Relaxed structures from a DFT study of gaseous V(OiPr); name: isopropoxovanadium

They can include metastable forms and fragments. An ion may have rearranged or come apart. Learned potentials proposed many of the starting structures.

The neutral form of V(OiPr) (3 C, 7 H, 1 O and 1 V atoms, quintet), relaxed in ωB97X-D3(BJ):
12
pbc="F F F"
V -0.431 2.957 -0.183
C -1.238 -0.267 0.187
C 0.086 0.01 -0.519
C 1.267 -0.552 0.264
O 0.28 1.389 -0.728
H -1.239 0.189 1.182
H -1.403 -1.342 0.304
H -2.072 0.147 -0.386
H 0.061 -0.471 -1.507
H 1.184 -1.637 0.375
H 2.202 -0.322 -0.251
H 1.303 -0.101 1.261

The cation of V(OiPr) (3 C, 7 H, 1 O and 1 V atoms, charge +1, quartet), relaxed in ωB97X-D3(BJ):
12
pbc="F F F"
V 0.136 3.118 -0.465
C -1.294 -0.375 0.21
C 0.013 -0.014 -0.468
C 1.245 -0.491 0.275
O 0.082 1.431 -0.582
H -1.316 0.01 1.232
H -1.392 -1.462 0.254
H -2.147 0.02 -0.344
H 0.023 -0.375 -1.5
H 1.242 -1.581 0.322
H 2.158 -0.175 -0.233
H 1.25 -0.107 1.299

The anion of V(OiPr) (3 C, 7 H, 1 O and 1 V atoms, charge -1, quartet), relaxed in ωB97X-D3(BJ):
12
pbc="F F F"
V 0.103 3.049 -1.114
C -1.253 -0.372 0.413
C -0.024 0.178 -0.313
C 1.237 -0.593 0.081
O 0.135 1.531 -0.017
H -1.129 -0.246 1.493
H -1.407 -1.436 0.196
H -2.142 0.184 0.106
H -0.182 0.031 -1.396
H 1.143 -1.662 -0.144
H 2.098 -0.192 -0.459
H 1.421 -0.472 1.154
